Relaxed structures: Cmcm SnSe(010) on Pbam PbZrO3(001)

4 cells of SnSe(010) on 1 of PbZrO3(001), with [101] along [100]; the film is strained by −1.4% and −2.1% in the plane and +1.0% along its normal. The learned potential PET-MAD placed the film on the substrate, for up to three pairs of terminations. DFT then relaxed up to 6 Å on each side of the interface, with the rest of the substrate held and the rest of the film rigid, and the same atoms of each slab alone.

The interface (72 O, 24 Pb, 32 Se, 32 Sn and 24 Zr atoms), relaxed in r2SCAN+rVV10:
184
Lattice="5.8805 0 0 0 11.8044 0 0 0 60.48" pbc="T T F"
Pb 0.816 1.592 7.111
Pb 3.758 4.315 7.11
O 4.185 7.847 7.415
O 1.24 9.854 7.414
Pb 4.792 10.034 7.447
Pb 1.85 7.668 7.453
O 4.606 2.264 7.577
O 1.671 3.641 7.576
O 0.28 0.316 9.004
O 3.228 5.578 9.009
O 0.258 6.092 9.246
O 3.192 11.617 9.242
Zr 4.489 7.271 9.38
Zr 1.544 10.436 9.379
Zr 4.364 1.495 9.514
Zr 1.427 4.406 9.514
O 2.529 8.52 9.52
O 5.467 9.186 9.518
O 2.973 2.888 10.021
O 0.034 3.013 10.018
O 4.12 7.146 11.444
O 1.182 10.557 11.443
O 4.71 1.018 11.523
Pb 1.242 1.542 11.501
Pb 4.179 4.365 11.502
O 1.774 4.884 11.524
Pb 1.685 7.46 11.512
Pb 4.629 10.252 11.514
O 0.182 2.816 13.285
O 3.122 3.086 13.285
O 2.759 8.718 13.285
O 5.699 8.989 13.285
Zr 4.36 1.469 13.55
Zr 1.42 4.433 13.55
Zr 4.46 7.371 13.55
Zr 1.52 10.335 13.55
O 2.94 0 13.731
O 0 5.902 13.731
O 0 0 13.938
O 2.94 5.902 13.938
Pb 1.189 1.45 15.596
O 4.562 1.858 15.596
O 1.622 4.045 15.596
Pb 4.129 4.452 15.596
Pb 1.752 7.352 15.596
O 4.259 7.76 15.596
O 1.319 9.947 15.596
Pb 4.692 10.354 15.596
O 0 0 17.254
O 2.94 5.902 17.254
O 2.94 0 17.46
O 0 5.902 17.46
Zr 4.36 1.469 17.641
Zr 1.42 4.433 17.641
Zr 4.46 7.371 17.641
Zr 1.52 10.335 17.641
O 0.182 2.816 17.906
O 3.122 3.086 17.906
O 2.759 8.718 17.906
O 5.699 8.989 17.906
O 4.705 1.11 19.692
Pb 1.231 1.52 19.692
Pb 4.172 4.382 19.692
O 1.764 4.792 19.692
O 4.116 7.013 19.692
Pb 1.709 7.422 19.692
Pb 4.649 10.284 19.692
O 1.176 10.694 19.692
O 0.182 2.816 21.478
O 3.122 3.086 21.478
O 2.759 8.718 21.478
O 5.699 8.989 21.478
Zr 4.36 1.469 21.743
Zr 1.42 4.433 21.743
Zr 4.46 7.371 21.743
Zr 1.52 10.335 21.743
O 2.94 0 21.924
O 0 5.902 21.924
O 0 0 22.131
O 2.94 5.902 22.131
Pb 1.189 1.45 23.789
O 4.562 1.858 23.789
O 1.622 4.045 23.789
Pb 4.129 4.452 23.789
Pb 1.752 7.352 23.789
O 4.259 7.76 23.789
O 1.319 9.947 23.789
Pb 4.692 10.354 23.789
O 0 0 25.447
O 2.94 5.902 25.447
O 0.013 5.906 25.647
O 2.948 11.8 25.653
Zr 4.362 1.481 25.829
Zr 1.426 4.417 25.828
Zr 4.46 7.359 25.816
Zr 1.515 10.343 25.819
O 0.167 2.825 26.119
O 3.106 3.069 26.122
O 2.781 8.744 26.115
O 5.719 8.967 26.112
O 4.676 1.097 27.897
O 1.717 4.781 27.89
O 4.169 7.064 27.884
Pb 1.632 7.441 27.908
Pb 4.548 10.21 27.891
O 1.209 10.677 27.891
Pb 1.25 1.57 27.987
Pb 4.2 4.354 28.028
O 2.995 2.932 29.641
O 0.051 2.971 29.656
O 2.781 8.74 29.661
O 5.708 8.995 29.674
Zr 1.466 10.328 29.842
Zr 4.357 1.409 29.859
Zr 1.439 4.505 29.873
Zr 4.405 7.337 29.865
O 0.124 6.039 29.976
O 3.06 11.674 30.006
O 3.103 5.753 30.164
O 0.223 0.217 30.271
Sn 1.244 1.277 32.04
Sn 4.273 4.541 32.372
Sn 1.425 7.281 32.483
Sn 4.34 10.436 32.492
Se 4.46 1.527 32.756
Se 1.516 4.487 32.768
Se 4.454 7.425 32.773
Se 1.513 10.38 32.773
Se 1.474 1.467 35.208
Se 4.412 4.45 35.211
Se 1.474 7.41 35.256
Se 4.401 10.362 35.263
Sn 4.162 1.356 35.564
Sn 1.285 4.165 35.564
Sn 4.216 7.194 35.596
Sn 1.268 10.201 35.586
Sn 5.789 2.876 38.408
Sn 2.849 5.827 38.408
Sn 5.789 8.778 38.408
Sn 2.849 11.729 38.408
Se 0.051 0.064 38.735
Se 2.991 3.015 38.735
Se 0.051 5.966 38.735
Se 2.991 8.917 38.735
Se 2.993 0.064 41.141
Se 0.053 3.015 41.141
Se 2.993 5.966 41.141
Se 0.053 8.917 41.141
Sn 2.852 2.871 41.467
Sn 5.793 5.822 41.467
Sn 2.852 8.773 41.467
Sn 5.793 11.724 41.467
Sn 1.379 1.4 44.334
Sn 4.319 4.351 44.334
Sn 1.379 7.302 44.334
Sn 4.319 10.254 44.334
Se 4.461 1.54 44.661
Se 1.521 4.491 44.661
Se 4.461 7.442 44.661
Se 1.521 10.393 44.661
Se 1.523 1.539 47.067
Se 4.463 4.49 47.067
Se 1.523 7.441 47.067
Se 4.463 10.393 47.067
Sn 4.322 1.395 47.393
Sn 1.382 4.346 47.393
Sn 4.322 7.297 47.393
Sn 1.382 10.248 47.393
Sn 5.78 2.878 50.289
Sn 2.84 5.83 50.289
Sn 5.78 8.781 50.289
Sn 2.84 11.732 50.289
Se 0.059 0.084 50.617
Se 2.999 3.035 50.617
Se 0.059 5.987 50.617
Se 2.999 8.938 50.617
Se 3.009 0.088 53.009
Se 0.069 3.039 53.009
Se 3.009 5.991 53.009
Se 0.069 8.942 53.009
Sn 2.894 2.915 53.335
Sn 5.834 5.866 53.335
Sn 2.894 8.818 53.335
Sn 5.834 11.769 53.335

The strained slab of Cmcm SnSe(010) alone (32 Se and 32 Sn atoms), relaxed in r2SCAN+rVV10:
64
Lattice="5.8805 0 0 0 11.8044 0 0 0 34.56" pbc="T T F"
Sn 1.53 1.514 6.868
Sn 4.471 4.466 6.868
Sn 1.532 7.416 6.868
Sn 4.471 10.369 6.87
Se 4.569 1.635 7.197
Se 1.631 4.586 7.195
Se 4.573 7.537 7.196
Se 1.634 10.488 7.196
Se 1.63 1.633 9.576
Se 4.569 4.583 9.575
Se 1.631 7.535 9.575
Se 4.572 10.486 9.578
Sn 4.439 1.484 9.912
Sn 1.498 4.435 9.91
Sn 4.439 7.387 9.911
Sn 1.498 10.338 9.911
Sn 5.869 2.944 12.787
Sn 2.928 5.895 12.787
Sn 5.869 8.846 12.787
Sn 2.928 11.797 12.787
Se 0.13 0.132 13.114
Se 3.071 3.083 13.114
Se 0.13 6.034 13.114
Se 3.071 8.985 13.114
Se 3.073 0.132 15.52
Se 0.133 3.083 15.52
Se 3.073 6.034 15.52
Se 0.133 8.985 15.52
Sn 2.932 2.938 15.846
Sn 5.872 5.89 15.846
Sn 2.932 8.841 15.846
Sn 5.872 11.792 15.846
Sn 1.458 1.468 18.713
Sn 4.398 4.419 18.713
Sn 1.458 7.37 18.713
Sn 4.398 10.321 18.713
Se 4.541 1.607 19.04
Se 1.6 4.558 19.04
Se 4.541 7.51 19.04
Se 1.6 10.461 19.04
Se 1.603 1.607 21.446
Se 4.543 4.558 21.446
Se 1.603 7.509 21.446
Se 4.543 10.46 21.446
Sn 4.402 1.463 21.772
Sn 1.462 4.414 21.772
Sn 4.402 7.365 21.772
Sn 1.462 10.316 21.772
Sn 5.859 2.946 24.668
Sn 2.919 5.897 24.668
Sn 5.859 8.848 24.668
Sn 2.919 11.8 24.668
Se 0.139 0.152 24.995
Se 3.079 3.103 24.995
Se 0.139 6.054 24.995
Se 3.079 9.005 24.995
Se 3.089 0.156 27.388
Se 0.148 3.107 27.388
Se 3.089 6.058 27.388
Se 0.148 9.009 27.388
Sn 0.033 0.032 27.714
Sn 2.974 2.983 27.714
Sn 0.033 5.934 27.714
Sn 2.974 8.885 27.714

The interface (72 O, 24 Pb, 32 Se, 32 Sn and 24 Zr atoms), relaxed in r2SCAN+rVV10:
184
Lattice="5.8805 0 0 0 11.8044 0 0 0 60.48" pbc="T T F"
Pb 1.123 1.361 7.217
Pb 4.069 4.543 7.224
Pb 1.805 7.257 7.232
Pb 4.75 10.448 7.231
O 4.814 0.945 7.355
O 1.878 4.953 7.356
O 3.997 6.843 7.358
O 1.06 10.867 7.357
O 0.334 2.697 9.037
O 3.272 3.201 9.035
O 2.614 8.608 9.037
O 5.556 9.095 9.031
Zr 4.384 1.483 9.322
Zr 1.443 4.419 9.322
Zr 4.435 7.383 9.321
Zr 1.496 10.324 9.322
O 5.875 5.896 9.39
O 2.944 11.802 9.393
O 2.935 5.903 9.86
O 5.878 11.8 9.861
Pb 1.174 1.439 11.397
O 4.551 1.85 11.385
O 1.608 4.05 11.385
Pb 4.113 4.468 11.397
Pb 1.763 7.347 11.399
O 4.275 7.749 11.384
O 1.337 9.956 11.385
Pb 4.701 10.369 11.399
O 0 0 13.049
O 2.94 5.902 13.049
O 2.94 0 13.256
O 0 5.902 13.256
Zr 4.36 1.469 13.436
Zr 1.42 4.433 13.436
Zr 4.46 7.371 13.436
Zr 1.52 10.335 13.436
O 0.182 2.816 13.701
O 3.122 3.086 13.701
O 2.759 8.718 13.701
O 5.699 8.989 13.701
O 4.705 1.11 15.487
Pb 1.231 1.52 15.487
Pb 4.172 4.382 15.487
O 1.764 4.792 15.487
O 4.116 7.013 15.487
Pb 1.709 7.422 15.487
Pb 4.649 10.284 15.487
O 1.176 10.694 15.487
O 0.182 2.816 17.273
O 3.122 3.086 17.273
O 2.759 8.718 17.273
O 5.699 8.989 17.273
Zr 4.36 1.469 17.538
Zr 1.42 4.433 17.538
Zr 4.46 7.371 17.538
Zr 1.52 10.335 17.538
O 2.94 0 17.719
O 0 5.902 17.719
O 0 0 17.926
O 2.94 5.902 17.926
Pb 1.189 1.45 19.584
O 4.562 1.858 19.584
O 1.622 4.045 19.584
Pb 4.129 4.452 19.584
Pb 1.752 7.352 19.584
O 4.259 7.76 19.584
O 1.319 9.947 19.584
Pb 4.692 10.354 19.584
O 0 0 21.242
O 2.94 5.902 21.242
O 2.94 0 21.449
O 0 5.902 21.449
Zr 4.36 1.469 21.629
Zr 1.42 4.433 21.629
Zr 4.46 7.371 21.629
Zr 1.52 10.335 21.629
O 0.182 2.816 21.894
O 3.122 3.086 21.894
O 2.759 8.718 21.894
O 5.699 8.989 21.894
O 4.705 1.11 23.68
Pb 1.231 1.52 23.68
Pb 4.172 4.382 23.68
O 1.764 4.792 23.68
O 4.116 7.013 23.68
Pb 1.709 7.422 23.68
Pb 4.649 10.284 23.68
O 1.176 10.694 23.68
O 3.123 3.088 25.426
O 5.717 8.972 25.441
O 0.176 2.817 25.478
O 2.791 8.748 25.451
Zr 4.369 1.466 25.721
Zr 1.433 4.428 25.719
Zr 4.455 7.365 25.722
Zr 1.508 10.317 25.714
O 2.875 0.05 25.906
O 5.876 5.881 25.897
O 2.942 5.902 26.149
O 5.848 11.8 26.157
Pb 1.337 1.301 27.796
O 4.348 1.851 27.782
O 1.65 4.035 27.786
Pb 4.17 4.516 27.797
O 4.39 7.689 27.778
O 1.355 10.028 27.778
Pb 1.688 7.306 27.943
Pb 4.664 10.337 27.883
O 5.845 0.005 29.468
O 2.971 5.902 29.488
O 2.869 0.063 29.608
O 0.07 5.924 29.609
Zr 4.38 1.481 29.724
Zr 1.408 4.354 29.747
Zr 4.481 7.412 29.765
Zr 1.527 10.27 29.776
O 2.862 8.768 29.889
O 5.78 8.971 29.938
O 0.1 2.849 29.984
O 3.154 3.164 30.16
Sn 4.226 4.188 31.887
Sn 1.403 1.55 32.396
Sn 1.463 7.394 32.423
Sn 4.42 10.201 32.36
Se 4.467 1.524 32.682
Se 1.551 4.497 32.668
Se 4.44 7.433 32.672
Se 1.477 10.394 32.666
Se 4.441 4.418 35.124
Se 4.404 10.362 35.137
Se 1.47 1.508 35.167
Se 1.485 7.414 35.174
Sn 4.229 1.336 35.486
Sn 1.257 4.284 35.474
Sn 4.289 7.097 35.483
Sn 1.279 10.178 35.493
Sn 5.803 2.896 38.313
Sn 2.862 5.847 38.313
Sn 5.803 8.798 38.313
Sn 2.862 11.749 38.313
Se 0.064 0.084 38.64
Se 3.005 3.035 38.64
Se 0.064 5.986 38.64
Se 3.005 8.937 38.64
Se 3.007 0.084 41.046
Se 0.067 3.035 41.046
Se 3.007 5.986 41.046
Se 0.067 8.937 41.046
Sn 2.866 2.891 41.372
Sn 5.806 5.842 41.372
Sn 2.866 8.793 41.372
Sn 5.806 11.744 41.372
Sn 1.392 1.42 44.239
Sn 4.332 4.371 44.239
Sn 1.392 7.322 44.239
Sn 4.332 10.274 44.239
Se 4.475 1.56 44.566
Se 1.534 4.511 44.566
Se 4.475 7.462 44.566
Se 1.534 10.413 44.566
Se 1.537 1.559 46.972
Se 4.477 4.51 46.972
Se 1.537 7.461 46.972
Se 4.477 10.413 46.972
Sn 4.336 1.415 47.298
Sn 1.396 4.366 47.298
Sn 4.336 7.317 47.298
Sn 1.396 10.268 47.298
Sn 5.793 2.898 50.194
Sn 2.853 5.849 50.194
Sn 5.793 8.801 50.194
Sn 2.853 11.752 50.194
Se 0.073 0.104 50.522
Se 3.013 3.055 50.522
Se 0.073 6.007 50.522
Se 3.013 8.958 50.522
Se 3.023 0.108 52.914
Se 0.083 3.059 52.914
Se 3.023 6.011 52.914
Se 0.083 8.962 52.914
Sn 2.908 2.935 53.24
Sn 5.848 5.886 53.24
Sn 2.908 8.838 53.24
Sn 5.848 11.789 53.24

The interface (72 O, 24 Pb, 32 Se, 32 Sn and 24 Zr atoms), relaxed in r2SCAN+rVV10:
184
Lattice="5.8805 0 0 0 11.8044 0 0 0 60.48" pbc="T T F"
O 0.055 2.835 7
O 2.994 3.064 7.001
O 2.888 8.742 6.998
O 5.832 8.959 6.988
O 2.938 0.002 7.274
Zr 4.312 1.585 7.302
Zr 1.372 4.317 7.304
O 5.872 5.895 7.28
Zr 4.505 7.492 7.301
Zr 1.564 10.216 7.305
O 2.937 5.903 7.585
O 0.001 11.802 7.584
Pb 1.255 1.322 9.1
Pb 4.201 4.589 9.097
Pb 1.68 7.224 9.108
Pb 4.617 10.495 9.116
O 4.401 1.775 9.241
O 1.453 4.12 9.242
O 4.426 7.681 9.242
O 1.484 10.019 9.244
O 0.002 0 10.839
O 2.937 5.905 10.836
O 5.878 5.901 11.178
O 2.945 11.802 11.175
Zr 4.368 1.481 11.318
Zr 1.427 4.426 11.317
Zr 4.452 7.381 11.317
Zr 1.513 10.328 11.318
O 0.182 2.816 11.575
O 3.122 3.086 11.575
O 2.759 8.718 11.575
O 5.699 8.989 11.575
O 4.705 1.11 13.36
Pb 1.231 1.52 13.36
Pb 4.172 4.382 13.36
O 1.764 4.792 13.36
O 4.116 7.013 13.36
Pb 1.709 7.422 13.36
Pb 4.649 10.284 13.36
O 1.176 10.694 13.36
O 0.182 2.816 15.146
O 3.122 3.086 15.146
O 2.759 8.718 15.146
O 5.699 8.989 15.146
Zr 4.36 1.469 15.412
Zr 1.42 4.433 15.412
Zr 4.46 7.371 15.412
Zr 1.52 10.335 15.412
O 2.94 0 15.592
O 0 5.902 15.592
O 0 0 15.799
O 2.94 5.902 15.799
Pb 1.189 1.45 17.457
O 4.562 1.858 17.457
O 1.622 4.045 17.457
Pb 4.129 4.452 17.457
Pb 1.752 7.352 17.457
O 4.259 7.76 17.457
O 1.319 9.947 17.457
Pb 4.692 10.354 17.457
O 0 0 19.115
O 2.94 5.902 19.115
O 2.94 0 19.322
O 0 5.902 19.322
Zr 4.36 1.469 19.502
Zr 1.42 4.433 19.502
Zr 4.46 7.371 19.502
Zr 1.52 10.335 19.502
O 0.182 2.816 19.767
O 3.122 3.086 19.767
O 2.759 8.718 19.767
O 5.699 8.989 19.767
O 4.705 1.11 21.553
Pb 1.231 1.52 21.553
Pb 4.172 4.382 21.553
O 1.764 4.792 21.553
O 4.116 7.013 21.553
Pb 1.709 7.422 21.553
Pb 4.649 10.284 21.553
O 1.176 10.694 21.553
O 0.182 2.816 23.339
O 3.122 3.086 23.339
O 2.759 8.718 23.339
O 5.699 8.989 23.339
Zr 4.36 1.469 23.605
Zr 1.42 4.433 23.605
Zr 4.46 7.371 23.605
Zr 1.52 10.335 23.605
O 2.94 0 23.785
O 0 5.902 23.785
O 0 0 23.992
O 2.94 5.902 23.992
Pb 1.784 7.345 25.624
Pb 4.725 10.361 25.628
Pb 1.167 1.459 25.659
O 4.561 1.843 25.655
O 1.623 4.065 25.656
Pb 4.102 4.442 25.668
O 4.257 7.738 25.655
O 1.318 9.967 25.653
O 5.841 11.777 27.244
O 2.895 5.939 27.255
O 2.849 0.093 27.705
Zr 4.383 1.488 27.727
Zr 1.448 4.419 27.732
O 5.802 5.826 27.715
Zr 4.444 7.411 27.724
Zr 1.494 10.306 27.722
O 0.328 2.697 27.927
O 3.266 3.203 27.925
O 2.692 8.669 27.962
O 5.637 9.039 27.956
O 4.847 0.991 29.694
Pb 1.27 1.334 29.652
Pb 4.192 4.609 29.702
O 1.904 4.894 29.698
O 4.007 6.917 29.716
Pb 1.771 7.25 29.724
O 1.072 10.787 29.71
Pb 4.734 10.501 29.805
Sn 5.118 7.98 32.404
Sn 5.14 2.115 32.484
Sn 2.22 10.982 32.492
Sn 2.218 5.067 32.644
Se 2.4 2.284 32.85
Se 2.392 8.196 32.814
Se 5.34 5.259 32.872
Se 5.368 11.172 32.895
Se 5.346 2.297 35.239
Se 5.332 8.195 35.172
Se 2.407 11.128 35.255
Se 2.389 5.236 35.381
Sn 2.245 2.096 35.6
Sn 5.185 5.068 35.628
Sn 2.22 8.028 35.589
Sn 5.173 10.947 35.636
Sn 0.793 0.69 38.456
Sn 3.733 3.641 38.456
Sn 0.793 6.592 38.456
Sn 3.733 9.543 38.456
Se 3.876 0.829 38.784
Se 0.935 3.78 38.784
Se 3.876 6.731 38.784
Se 0.935 9.682 38.784
Se 0.938 0.829 41.189
Se 3.878 3.78 41.189
Se 0.938 6.731 41.189
Se 3.878 9.682 41.189
Sn 3.737 0.684 41.516
Sn 0.796 3.635 41.516
Sn 3.737 6.587 41.516
Sn 0.796 9.538 41.516
Sn 5.203 2.165 44.382
Sn 2.263 5.116 44.382
Sn 5.203 8.067 44.382
Sn 2.263 11.018 44.382
Se 2.405 2.304 44.71
Se 5.346 5.255 44.71
Se 2.405 8.207 44.71
Se 5.346 11.158 44.71
Se 5.348 2.304 47.115
Se 2.408 5.255 47.115
Se 5.348 8.206 47.115
Se 2.408 11.157 47.115
Sn 2.267 2.16 47.442
Sn 5.207 5.111 47.442
Sn 2.267 8.062 47.442
Sn 5.207 11.013 47.442
Sn 0.784 0.692 50.338
Sn 3.724 3.643 50.338
Sn 0.784 6.594 50.338
Sn 3.724 9.545 50.338
Se 3.884 0.849 50.665
Se 0.944 3.8 50.665
Se 3.884 6.751 50.665
Se 0.944 9.702 50.665
Se 0.954 0.853 53.057
Se 3.894 3.804 53.057
Se 0.954 6.755 53.057
Se 3.894 9.707 53.057
Sn 3.779 0.729 53.383
Sn 0.838 3.68 53.383
Sn 3.779 6.631 53.383
Sn 0.838 9.582 53.383
